Relaxed point defects in Ge2MgLi4Se7 (Cc)

Each is one defect in a periodic cell, named by the atoms that it adds and removes. Nearby atoms may have rearranged, and its site needn't be the most stable one. Unless it was free, the lattice is the bulk crystal's, which may come from another functional.

Mg in place of one Se atom (Ge8Li16Mg5Se27, charge +4), loosely relaxed in r2SCAN:
56
Lattice="-8.8528 3.571 -0.1212 0.7787 0 -10.6475 -8.8528 -10.7129 -0.1212" pbc="T T T"
Se -4.859 1.238 -10.466
Se -5.161 -6.114 -10.375
Ge -12.702 -4.353 -10.362
Ge -4.408 -1.087 -10.156
Se -9.767 -8.16 -9.802
Se -10.027 -1.234 -9.784
Li -9.31 -5.603 -9.496
Li -9.546 1.204 -9.406
Se -6.3 -2.197 -9.16
Se -11.53 -4.94 -8.495
Se -2.81 -1.334 -8.379
Mg -5.852 2.233 -8.388
Li -5.8 -4.749 -8.287
Mg -10.707 -9.727 -7.957
Mg -10.852 -2.538 -7.696
Se -7.877 -5.849 -7.465
Se -7.857 1.115 -7.429
Li -4.732 -0.236 -7.317
Se -12.801 -8.446 -6.806
Li -7.279 -1.28 -6.778
Li -7.027 -7.993 -6.679
Se -3.951 -4.726 -6.635
Se -8.828 -9.702 -6.219
Li -12.211 -5.863 -6.158
Li -3.302 -2.417 -6
Se -9.106 -2.565 -5.839
Ge -8.481 -4.796 -5.508
Ge -8.424 2.386 -5.52
Se -14.074 -4.535 -5.192
Se -5.315 -1.036 -5.067
Ge -4.711 -5.867 -4.724
Ge -4.773 1.19 -4.649
Se -10.3 -5.913 -4.517
Se -10.232 1.299 -4.537
Li -9.881 -8.392 -4.298
Se -6.659 -4.684 -3.904
Li -9.876 -1.162 -3.896
Se -6.608 2.532 -3.897
Li -14.979 -5.677 -3.2
Se -11.967 -9.245 -3.141
Li -6.428 -2.19 -3.033
Se -12.073 -1.979 -3.046
Mg -11.168 -4.348 -2.654
Mg -2.484 -0.987 -2.467
Se -8.274 -8.231 -2.275
Se -8.281 -0.863 -2.001
Li -7.465 -5.864 -1.772
Li -7.391 1.403 -1.669
Se -13.131 -5.774 -1.47
Se -4.468 -2.269 -1.367
Li -12.512 -8.156 -0.853
Se -9.284 -4.366 -0.84
Ge -9.336 -9.343 -0.664
Li -3.931 -4.679 -0.653
Se -9.423 2.666 -0.711
Ge -8.912 -2.139 -0.197

Mg in place of one Se atom (Ge8Li16Mg5Se27, charge -2), loosely relaxed in r2SCAN:
56
Lattice="-8.8528 3.571 -0.1212 0.7787 0 -10.6475 -8.8528 -10.7129 -0.1212" pbc="T T T"
Se -5.071 -6.001 -10.528
Se -4.868 1.084 -10.254
Li -10.16 -5.982 -10.246
Se -10.022 -8.512 -10.098
Ge -4.367 -1.168 -10.026
Ge -13.129 -4.596 -9.857
Se -9.971 -1.303 -9.79
Se -15.197 -6.057 -9.389
Li -9.342 1.174 -9.269
Se -6.342 -2.274 -9.072
Li -5.64 -4.719 -8.562
Se -2.746 -1.518 -8.341
Li -5.912 2.301 -8.215
Se -10.676 -5.053 -8.03
Mg -2.132 0.924 -7.936
Mg -10.574 -2.568 -7.566
Se -7.974 1.407 -7.205
Li -6.886 -8.441 -7.126
Li -7.126 -0.86 -6.838
Se -12.715 -8.205 -6.736
Mg -10.193 -7.062 -6.709
Se -3.97 -4.96 -6.661
Se -9.076 -9.202 -6.448
Li -3.415 -2.486 -6.057
Li -12.281 -5.481 -6.041
Ge -8.224 -4.891 -5.781
Se -8.748 -2.512 -5.823
Se -14.357 -4.544 -5.153
Se -5.224 -0.97 -5.204
Ge -8.634 2.532 -5.126
Ge -4.525 1.181 -4.663
Ge -4.775 -5.929 -4.638
Se -10.52 0.97 -4.461
Se -10.167 -5.889 -4.413
Li -9.571 -8.44 -4.066
Li -9.814 -1.307 -3.913
Se -6.582 -4.682 -3.761
Se -6.303 2.331 -3.665
Se -11.644 -9.485 -3.195
Li -6.213 -2.149 -3.161
Se -11.982 -2.217 -3.079
Li -14.749 -5.953 -3.006
Mg -11.237 -4.557 -2.492
Mg -2.387 -1.21 -2.383
Se -8.059 -8.513 -2.121
Se -8.198 -1.073 -1.997
Li -7.439 -6.08 -1.737
Li -7.264 1.214 -1.541
Se -4.465 -2.339 -1.295
Li -12.728 -8.438 -1.163
Se -12.981 -5.884 -1.235
Li -12.736 -1.22 -0.85
Se -9.263 -4.516 -0.803
Se -9.353 2.411 -0.734
Ge -8.862 -9.615 -0.238
Ge -8.862 -2.293 -0.159

Mg in place of one Se atom (Ge8Li16Mg5Se27, charge +3, atomic moments summing to 0.6 μB), relaxed in r2SCAN:
56
Lattice="-8.8528 3.571 -0.1212 0.7787 0 -10.6475 -8.8528 -10.7129 -0.1212" pbc="T T T"
Ge -8.077 -2.451 -10.669
Se -4.827 -6.194 -10.526
Se -5.131 0.935 -10.456
Ge -13.151 -4.864 -9.993
Ge -4.335 -1.193 -10.04
Se -9.859 -8.468 -9.888
Se -9.771 -1.17 -9.696
Li -9.399 1.366 -9.42
Se -15.097 -6.073 -9.208
Li -9.57 -6.045 -9.132
Se -6.202 -2.519 -9.138
Li -5.685 -4.931 -8.398
Se -2.714 -1.401 -8.337
Li -5.748 2.07 -8.298
Se -11.662 -4.968 -8.188
Mg -10.657 -2.625 -7.766
Mg -1.911 0.949 -7.637
Se -7.691 -6.086 -7.453
Se -7.876 1.129 -7.407
Li -7.052 -1.192 -6.924
Li -6.855 -8.375 -6.837
Se -12.737 -8.401 -6.728
Se -3.778 -4.764 -6.721
Li -3.381 -2.269 -6.084
Se -8.838 -9.727 -5.928
Li -12.091 -6.097 -5.9
Se -8.91 -2.698 -5.838
Ge -8.302 -4.967 -5.548
Ge -8.433 2.241 -5.491
Se -5.321 -1.096 -5.086
Se -13.982 -4.638 -4.959
Ge -4.568 -5.907 -4.882
Ge -4.704 1.104 -4.756
Se -1.521 -2.207 -4.371
Se -10.073 -5.885 -4.334
Li -15.951 -6.029 -4.119
Li -9.955 -0.987 -4.054
Li -9.851 -8.389 -3.955
Se -6.48 -4.848 -3.861
Se -6.655 2.233 -3.823
Se -12.031 -9.228 -3.093
Li -6.029 -2.308 -3.023
Se -12.07 -2.195 -3.046
Mg -9.969 -3.72 -2.934
Mg -14.386 -3.624 -2.48
Mg -2.432 -0.887 -2.341
Se -8.315 -1.656 -2.172
Se -7.985 -8.307 -2.05
Li -7.53 0.85 -1.762
Se -4.285 -2.365 -1.258
Li -7.904 -6.026 -1.017
Li -12.686 -8.735 -0.759
Se -9.273 2.579 -0.811
Li -12.461 -1.106 -0.671
Se -9.762 -4.572 -0.499
Ge -8.738 -9.537 -0.159

Mg in place of one Li atom (Ge8Li15Mg5Se28, charge +1), relaxed in r2SCAN:
56
Lattice="-8.8528 3.571 -0.1212 0.7787 0 -10.6475 -8.8528 -10.7129 -0.1212" pbc="T T T"
Se -4.935 -6.076 -10.408
Se -4.956 1.047 -10.41
Ge -13.203 -4.714 -10.197
Ge -4.329 -1.154 -10.06
Se -9.917 -8.417 -9.832
Se -9.903 -1.256 -9.819
Li -9.443 1.248 -9.366
Se -15.086 -5.962 -9.302
Mg -9.464 -5.919 -9.348
Se -6.238 -2.399 -9.165
Se -11.617 -4.941 -8.403
Li -5.726 -4.875 -8.348
Se -2.745 -1.427 -8.325
Li -5.781 2.197 -8.335
Mg -10.848 -2.539 -7.777
Mg -2.021 0.935 -7.639
Se -7.78 -5.976 -7.409
Se -7.844 1.157 -7.403
Li -7.021 -8.347 -6.923
Li -7 -1.146 -6.93
Se -12.793 -8.356 -6.737
Se -3.932 -4.761 -6.597
Li -12.232 -5.949 -6.118
Se -8.953 -9.729 -6.024
Se -8.938 -2.579 -6.031
Li -3.358 -2.319 -6.018
Ge -8.454 -4.802 -5.491
Ge -8.445 2.314 -5.5
Se -14.157 -4.622 -5.209
Se -5.305 -1.046 -5.08
Ge -4.718 -5.981 -4.736
Ge -4.733 1.169 -4.726
Se -10.272 -5.903 -4.492
Se -10.282 1.258 -4.468
Li -9.824 -8.404 -4.039
Li -9.846 -1.231 -4.043
Se -6.632 -4.741 -3.872
Se -6.639 2.395 -3.846
Se -11.992 -9.267 -3.116
Li -14.996 -5.816 -3.146
Se -11.998 -2.145 -3.112
Li -6.141 -2.216 -3.019
Mg -11.264 -4.521 -2.517
Mg -2.403 -0.938 -2.369
Se -8.192 -8.294 -2.087
Se -8.225 -1.22 -2.082
Li -7.382 -5.979 -1.64
Li -7.44 1.134 -1.625
Se -13.15 -5.929 -1.382
Se -4.319 -2.351 -1.282
Li -12.669 -8.396 -0.852
Li -12.62 -1.211 -0.836
Se -9.344 -4.578 -0.708
Se -9.351 2.6 -0.706
Ge -8.795 -9.47 -0.204
Ge -8.823 -2.306 -0.146

Mg in place of one Ge atom (Ge7Li16Mg5Se28, charge -2), relaxed in r2SCAN:
56
Lattice="-8.8528 3.571 -0.1212 0.7787 0 -10.6475 -8.8528 -10.7129 -0.1212" pbc="T T T"
Se -4.988 -6.113 -10.443
Se -4.921 1.086 -10.398
Ge -13.188 -4.724 -10.181
Ge -4.328 -1.142 -10.057
Se -9.881 -8.346 -9.841
Se -9.839 -1.237 -9.786
Li -9.439 1.231 -9.354
Se -15.117 -5.954 -9.281
Li -9.408 -5.84 -9.321
Se -6.225 -2.392 -9.19
Se -11.597 -4.98 -8.451
Se -2.701 -1.334 -8.355
Li -5.735 -4.962 -8.311
Li -5.772 2.264 -8.329
Mg -10.897 -2.557 -7.791
Mg -1.978 1.01 -7.705
Se -7.812 1.167 -7.398
Se -7.859 -5.954 -7.345
Li -7.072 -1.211 -6.918
Li -6.992 -8.283 -6.824
Se -3.861 -4.69 -6.792
Se -12.778 -8.387 -6.732
Li -12.277 -5.917 -6.146
Li -3.329 -2.41 -6.126
Se -8.98 -9.741 -6.014
Se -9.011 -2.563 -6.005
Ge -8.455 2.308 -5.491
Ge -8.449 -4.779 -5.41
Se -14.179 -4.822 -5.21
Se -5.275 -1.107 -5.117
Mg -4.695 -6.009 -4.797
Ge -4.73 1.113 -4.75
Se -10.343 -5.861 -4.467
Se -10.286 1.218 -4.492
Li -9.851 -8.328 -4.036
Li -9.862 -1.304 -3.942
Se -6.727 -4.684 -3.814
Se -6.649 2.305 -3.83
Li -14.975 -5.86 -3.212
Se -11.995 -9.344 -3.12
Li -6.188 -2.319 -3.055
Se -11.951 -2.073 -2.975
Mg -11.307 -4.413 -2.511
Mg -2.406 -1.016 -2.368
Se -8.181 -8.354 -2.111
Se -8.14 -1.134 -2.067
Li -7.451 -5.948 -1.706
Li -7.426 1.173 -1.564
Se -13.184 -5.933 -1.4
Se -4.337 -2.376 -1.266
Li -12.609 -8.351 -0.852
Li -12.572 -1.282 -0.774
Se -9.368 -4.549 -0.701
Se -9.362 2.592 -0.696
Ge -8.82 -9.449 -0.19
Ge -8.823 -2.32 -0.204

Mg in place of one Ge atom (Ge7Li16Mg5Se28, charge -1, atomic moments summing to 0.6 μB), relaxed in r2SCAN:
56
Lattice="-8.8528 3.571 -0.1212 0.7787 0 -10.6475 -8.8528 -10.7129 -0.1212" pbc="T T T"
Se -4.952 -6.114 -10.449
Se -4.943 1.077 -10.421
Ge -13.171 -4.728 -10.193
Ge -4.321 -1.133 -10.057
Se -9.869 -8.344 -9.837
Se -9.842 -1.229 -9.778
Li -9.424 1.243 -9.364
Se -15.092 -5.973 -9.321
Li -9.396 -5.865 -9.276
Se -6.223 -2.382 -9.187
Se -11.605 -4.981 -8.439
Se -2.682 -1.324 -8.367
Li -5.762 -4.93 -8.344
Li -5.769 2.234 -8.347
Mg -10.771 -9.707 -7.809
Mg -10.907 -2.556 -7.811
Se -7.817 1.175 -7.396
Se -7.823 -6.007 -7.287
Li -6.901 -8.337 -6.91
Li -7.057 -1.193 -6.926
Se -3.866 -4.661 -6.83
Se -12.776 -8.437 -6.743
Li -12.308 -6.008 -6.232
Li -3.326 -2.375 -6.147
Se -8.892 -9.707 -5.986
Se -9.005 -2.571 -6.042
Ge -8.439 2.31 -5.485
Ge -8.475 -4.773 -5.409
Se -14.104 -4.762 -5.088
Se -5.282 -1.127 -5.11
Mg -4.737 -5.86 -4.832
Ge -4.728 1.086 -4.739
Se -10.414 -5.821 -4.485
Se -10.299 1.25 -4.506
Li -9.878 -8.312 -4.036
Li -9.909 -1.28 -4.038
Se -6.787 -4.693 -3.771
Se -6.638 2.298 -3.826
Se -11.995 -9.335 -3.121
Li -14.992 -5.92 -3.13
Li -6.233 -2.296 -3.053
Se -11.983 -2.129 -2.967
Mg -11.248 -4.445 -2.428
Mg -2.416 -1.005 -2.364
Se -8.186 -8.337 -2.118
Se -8.232 -1.148 -2.09
Li -7.453 -5.966 -1.65
Li -7.448 1.151 -1.586
Se -13.151 -5.95 -1.393
Se -4.362 -2.363 -1.281
Li -12.613 -8.379 -0.836
Li -12.565 -1.23 -0.76
Se -9.359 2.592 -0.711
Se -9.346 -4.558 -0.64
Ge -8.832 -9.453 -0.207
Ge -8.828 -2.312 -0.183

Ge in place of one Se atom (Ge9Li16Mg4Se27, charge -2), loosely relaxed in r2SCAN:
56
Lattice="-8.8528 3.571 -0.1212 0.7787 0 -10.6475 -8.8528 -10.7129 -0.1212" pbc="T T T"
Se -4.873 -6.097 -10.418
Ge -4.401 -0.913 -10.308
Ge -13.2 -4.8 -10.217
Se -5.234 2.388 -10.134
Se -9.872 -1.259 -9.856
Se -9.905 -8.408 -9.85
Li -9.363 -5.943 -9.438
Li -9.578 1.289 -9.407
Ge -14.983 -6.264 -9.328
Se -6.218 -2.375 -9.164
Se -11.467 -4.981 -8.519
Li -5.749 -4.885 -8.43
Se -2.84 -1.35 -8.378
Mg -10.806 -2.629 -7.867
Li -5.824 2.053 -7.86
Mg -2.008 0.941 -7.748
Se -7.731 -6.102 -7.446
Se -7.979 1.07 -7.364
Li -7.027 -1.222 -6.968
Li -7.023 -8.499 -6.879
Se -3.895 -4.802 -6.669
Se -12.717 -8.394 -6.558
Li -12.148 -5.886 -6.279
Li -3.375 -2.307 -6.138
Se -9.042 -9.775 -5.964
Se -8.916 -2.672 -6.039
Ge -8.375 -4.923 -5.568
Ge -8.527 2.267 -5.465
Se -14.078 -4.654 -5.25
Se -5.344 -1.076 -5.083
Ge -4.65 -6.004 -4.784
Se -10.248 -5.928 -4.55
Ge -4.766 1.124 -4.616
Se -10.364 1.174 -4.499
Li -10 -8.462 -3.957
Li -9.66 -1.237 -4
Se -6.585 -4.814 -3.891
Se -6.705 2.369 -3.812
Se -11.887 -2.132 -3.198
Li -15.021 -5.76 -3.144
Li -6.116 -2.287 -2.994
Se -3.291 1.31 -2.792
Mg -11.094 -4.479 -2.555
Mg -2.539 -1.121 -2.363
Se -8.29 -8.336 -2.158
Se -8.074 -1.058 -1.997
Li -7.344 -6.08 -1.612
Se -13.05 -5.737 -1.577
Se -4.322 -2.573 -1.326
Li -7.424 1.361 -1.329
Li -12.581 -1.331 -0.881
Li -12.67 -8.049 -0.753
Se -9.228 -4.527 -0.772
Se -9.521 2.567 -0.781
Ge -8.772 -9.537 -0.18
Ge -8.743 -2.3 -0.138

Ge in place of one Se atom (Ge9Li16Mg4Se27, charge -1, atomic moments summing to 0.6 μB), relaxed in r2SCAN:
56
Lattice="-8.8528 3.571 -0.1212 0.7787 0 -10.6475 -8.8528 -10.7129 -0.1212" pbc="T T T"
Se -14.08 -8.264 -10.5
Se -4.925 -6.133 -10.38
Ge -13.124 -4.801 -10.218
Ge -4.416 -0.974 -10.132
Se -9.908 -8.418 -9.823
Se -9.897 -1.273 -9.847
Ge -14.962 -6.313 -9.443
Li -9.333 -5.945 -9.449
Li -9.566 1.247 -9.383
Se -6.26 -2.383 -9.107
Se -11.444 -4.995 -8.512
Li -5.745 -4.905 -8.374
Se -2.811 -1.377 -8.313
Li -5.75 1.852 -8.051
Mg -10.797 -2.631 -7.836
Mg -1.979 0.935 -7.702
Se -7.742 -6.091 -7.435
Se -7.954 1.07 -7.379
Li -6.993 -8.45 -6.862
Li -7.059 -1.232 -6.901
Se -3.887 -4.799 -6.66
Se -12.758 -8.405 -6.634
Li -12.132 -5.906 -6.26
Li -3.381 -2.335 -6.075
Se -8.995 -9.762 -5.982
Se -8.933 -2.672 -6.001
Ge -8.384 -4.922 -5.549
Ge -8.496 2.28 -5.48
Se -14.053 -4.648 -5.238
Se -5.337 -1.079 -5.057
Ge -4.647 -5.992 -4.773
Ge -4.774 1.136 -4.651
Se -10.246 -5.928 -4.52
Se -10.332 1.191 -4.498
Li -9.977 -8.463 -3.982
Li -9.661 -1.219 -3.982
Se -6.588 -4.818 -3.882
Se -6.689 2.394 -3.833
Se -11.91 -2.057 -3.17
Li -15.013 -5.745 -3.137
Li -6.164 -2.295 -2.99
Se -3.276 1.333 -2.848
Mg -11.054 -4.401 -2.57
Mg -2.595 -1.105 -2.396
Se -8.301 -8.357 -2.13
Se -8.083 -1.049 -1.976
Li -7.351 -6.092 -1.621
Se -13.005 -5.676 -1.6
Li -7.531 1.379 -1.454
Se -4.402 -2.496 -1.246
Li -12.552 -7.998 -0.832
Se -9.209 -4.52 -0.769
Li -12.622 -1.33 -0.838
Se -9.604 2.542 -0.767
Ge -8.848 -9.579 -0.197
Ge -8.761 -2.294 -0.132

Ge in place of one Li atom (Ge9Li15Mg4Se28, charge +3), relaxed in r2SCAN:
56
Lattice="-8.8528 3.571 -0.1212 0.7787 0 -10.6475 -8.8528 -10.7129 -0.1212" pbc="T T T"
Ge -8.018 -2.304 -10.632
Se -5.115 0.994 -10.511
Se -4.794 -6.081 -10.384
Ge -13.2 -4.749 -10.326
Ge -4.342 -1.137 -10.072
Se -9.881 -8.242 -9.82
Se -9.887 -1.209 -9.806
Se -15.026 -5.987 -9.334
Ge -9.477 -5.929 -9.255
Li -9.455 1.351 -9.309
Se -6.199 -2.423 -9.082
Se -11.517 -4.984 -8.43
Li -5.692 -4.88 -8.395
Li -5.862 2.061 -8.361
Se -2.772 -1.328 -8.319
Mg -10.812 -2.451 -7.761
Se -7.841 -5.983 -7.48
Mg -2.106 0.988 -7.51
Se -7.919 1.077 -7.343
Li -7.054 -8.445 -7.016
Se -12.904 -8.314 -6.751
Li -6.883 -1.133 -6.847
Se -3.931 -4.738 -6.627
Se -8.897 -2.535 -6.05
Se -8.954 -9.749 -6.038
Li -12.182 -6.024 -6.041
Li -3.304 -2.295 -5.988
Ge -8.51 -4.736 -5.456
Ge -8.457 2.295 -5.466
Se -14.135 -4.622 -5.383
Se -5.232 -1.014 -4.992
Ge -4.69 -6.01 -4.801
Ge -4.761 1.227 -4.693
Se -10.233 -5.931 -4.448
Se -10.273 1.28 -4.364
Li -9.891 -1.211 -4.065
Li -9.766 -8.449 -4.044
Se -6.612 -4.77 -3.949
Se -6.685 2.391 -3.795
Li -14.989 -5.82 -3.291
Se -12.004 -2.188 -3.153
Se -11.995 -9.127 -3.125
Li -6.041 -2.273 -2.993
Mg -11.27 -4.54 -2.523
Mg -2.506 -0.819 -2.413
Se -8.114 -8.193 -2.139
Se -8.267 -1.606 -2.096
Li -7.696 0.969 -1.729
Li -7.261 -5.937 -1.616
Se -13.138 -5.97 -1.459
Se -4.269 -2.348 -1.246
Li -12.804 -8.42 -0.854
Li -12.53 -1.192 -0.893
Se -9.388 -4.7 -0.498
Se -0.641 -0.784 -0.535
Ge -8.663 -9.378 -0.276

Ge in place of one Li atom (Ge9Li15Mg4Se28, charge +2, atomic moments summing to 0.7 μB), relaxed in r2SCAN:
56
Lattice="-8.8528 3.571 -0.1212 0.7787 0 -10.6475 -8.8528 -10.7129 -0.1212" pbc="T T T"
Ge -8.089 -9.486 -10.708
Se -4.991 -6.087 -10.426
Se -4.964 1.037 -10.389
Ge -13.208 -4.809 -10.185
Ge -4.288 -1.145 -10.045
Se -9.9 -1.32 -9.873
Se -9.947 -8.426 -9.791
Li -9.422 1.23 -9.449
Li -9.51 -5.995 -9.262
Se -15.103 -5.965 -9.244
Se -6.215 -2.404 -9.17
Se -11.623 -4.909 -8.463
Li -5.84 -4.846 -8.286
Se -2.702 -1.46 -8.333
Li -5.763 2.161 -8.295
Mg -10.805 -2.555 -7.776
Mg -2 0.907 -7.626
Se -7.841 -6.001 -7.395
Se -7.863 1.149 -7.427
Li -7.022 -8.31 -6.873
Li -6.981 -1.128 -6.929
Se -12.756 -8.35 -6.738
Se -3.934 -4.775 -6.632
Li -12.188 -5.936 -6.157
Se -8.927 -9.741 -6.012
Se -8.92 -2.561 -6.015
Li -3.332 -2.33 -6.027
Ge -8.475 -4.803 -5.54
Ge -8.445 2.295 -5.51
Se -14.129 -4.638 -5.195
Se -5.266 -1.031 -5.1
Ge -4.665 -6.007 -4.765
Ge -4.707 1.186 -4.739
Se -10.253 -5.892 -4.454
Se -10.279 1.251 -4.465
Li -9.885 -8.383 -4.126
Li -9.839 -1.219 -4.051
Se -6.58 -4.669 -3.927
Se -6.634 2.378 -3.863
Li -15.001 -5.857 -3.187
Se -11.994 -9.238 -3.104
Se -11.983 -2.141 -3.118
Li -6.071 -2.113 -3.01
Mg -11.308 -4.532 -2.54
Mg -2.414 -0.912 -2.404
Se -8.2 -1.235 -2.11
Se -8.219 -8.27 -2.032
Li -7.374 1.113 -1.65
Ge -7.46 -5.957 -1.62
Se -13.195 -5.949 -1.414
Se -4.295 -2.333 -1.28
Li -12.613 -1.17 -0.883
Li -12.669 -8.42 -0.822
Se -9.288 2.635 -0.801
Se -9.392 -4.625 -0.634
Ge -8.757 -2.29 -0.16

Ge in place of one Mg atom (Ge9Li16Mg3Se28, charge +2), loosely relaxed in r2SCAN:
56
Lattice="-8.8528 3.571 -0.1212 0.7787 0 -10.6475 -8.8528 -10.7129 -0.1212" pbc="T T T"
Ge -8.027 -2.442 -10.737
Se -4.949 -6.012 -10.477
Se -4.96 1.039 -10.396
Ge -13.243 -4.635 -10.234
Ge -4.326 -1.146 -10.041
Se -9.925 -8.419 -9.812
Se -9.996 -1.373 -9.668
Li -9.444 -5.97 -9.401
Se -15.054 -5.921 -9.286
Li -9.454 1.32 -9.327
Se -6.233 -2.415 -9.128
Li -5.749 -4.904 -8.413
Se -11.549 -4.835 -8.388
Se -2.775 -1.458 -8.294
Li -5.789 2.226 -8.341
Ge -10.821 -2.643 -7.79
Mg -1.998 0.922 -7.68
Se -7.779 -6.034 -7.504
Se -7.856 1.184 -7.407
Li -6.959 -1.066 -6.984
Li -7.05 -8.371 -6.935
Se -12.788 -8.391 -6.763
Se -3.765 -4.896 -6.719
Se -9.019 -2.627 -6.174
Li -12.198 -6.006 -6.098
Se -8.973 -9.73 -6.016
Li -3.347 -2.256 -5.965
Ge -8.425 -4.955 -5.602
Ge -8.45 2.331 -5.493
Se -14.171 -4.7 -5.207
Se -5.368 -1.054 -5.05
Ge -13.536 -2.526 -4.875
Ge -4.738 1.171 -4.737
Se -10.228 -5.924 -4.482
Se -10.278 1.269 -4.44
Se -6.539 -4.642 -4.076
Li -9.869 -1.199 -4.091
Li -9.825 -8.451 -4.014
Se -6.636 2.398 -3.855
Se -11.979 -2.167 -3.159
Se -12.016 -9.267 -3.116
Li -14.989 -5.851 -3.07
Li -6.259 -1.998 -2.894
Mg -11.2 -4.534 -2.478
Mg -2.38 -0.914 -2.325
Se -8.191 -8.309 -2.084
Se -8.47 -1.094 -1.928
Li -7.369 -5.965 -1.754
Li -7.421 1.204 -1.604
Se -13.109 -5.905 -1.325
Se -4.344 -2.332 -1.282
Li -12.652 -1.191 -0.881
Li -12.646 -8.416 -0.819
Se -9.302 -4.628 -0.701
Se -9.325 2.613 -0.674
Ge -8.831 -9.431 -0.173

Ge in place of one Mg atom (Ge9Li16Mg3Se28, charge +1, atomic moments summing to 0.7 μB), relaxed in r2SCAN:
56
Lattice="-8.8528 3.571 -0.1212 0.7787 0 -10.6475 -8.8528 -10.7129 -0.1212" pbc="T T T"
Se -4.913 -6.054 -10.407
Se -4.939 1.046 -10.402
Ge -13.202 -4.691 -10.186
Ge -4.311 -1.149 -10.05
Se -9.9 -8.394 -9.809
Se -9.862 -1.266 -9.847
Li -9.415 -5.917 -9.381
Se -15.07 -5.949 -9.283
Li -9.438 1.294 -9.346
Se -6.226 -2.405 -9.19
Se -11.555 -4.916 -8.404
Li -5.789 -4.91 -8.367
Se -2.745 -1.433 -8.305
Li -5.782 2.22 -8.34
Ge -10.867 -2.558 -7.84
Mg -1.997 0.95 -7.682
Se -7.814 -6.019 -7.423
Se -7.844 1.166 -7.405
Li -7.018 -1.138 -6.985
Li -7.036 -8.347 -6.922
Se -12.787 -8.364 -6.748
Se -3.952 -4.814 -6.586
Li -12.235 -5.941 -6.117
Se -9.014 -2.635 -6.111
Se -8.966 -9.733 -6.016
Li -3.357 -2.306 -6.007
Ge -8.462 -4.909 -5.523
Ge -8.452 2.32 -5.5
Se -14.187 -4.651 -5.186
Se -5.342 -1.055 -5.109
Ge -4.76 -6.025 -4.683
Ge -4.735 1.16 -4.745
Se -10.294 -5.925 -4.477
Se -10.29 1.259 -4.466
Li -9.874 -1.228 -4.086
Li -9.828 -8.424 -4.016
Se -6.652 -4.698 -3.891
Se -6.636 2.389 -3.859
Se -12.011 -9.289 -3.12
Li -15 -5.834 -3.1
Se -11.992 -2.169 -3.118
Li -6.146 -2.141 -3
Mg -11.227 -4.54 -2.471
Mg -2.379 -0.938 -2.344
Se -8.193 -8.307 -2.074
Se -8.258 -1.148 -2.103
Li -7.384 -5.982 -1.635
Li -7.413 1.177 -1.613
Se -13.144 -5.926 -1.355
Se -4.316 -2.345 -1.283
Li -12.625 -1.208 -0.858
Li -12.625 -8.398 -0.823
Se -9.313 -4.583 -0.714
Se -9.328 2.599 -0.692
Ge -8.829 -9.448 -0.172
Ge -8.769 -2.368 -0.215
